Relaxed crystal structures

Ta11Ru4 (P42/mnm), relaxed in PBEsol:
{"group": "P4_2/mnm", "cell": {"a": 9.828, "c": 5.161}, "sites": [["Ta", "2a", 0, 0, 0], ["Ta", "4f", 0.3971, 0.3971, 0], ["Ta", "8i", 0.1299, 0.4705, 0], ["Ta", "8j", 0.1887, 0.1887, 0.2514], ["Ru", "8i", 0.0607, 0.7425, 0]]}
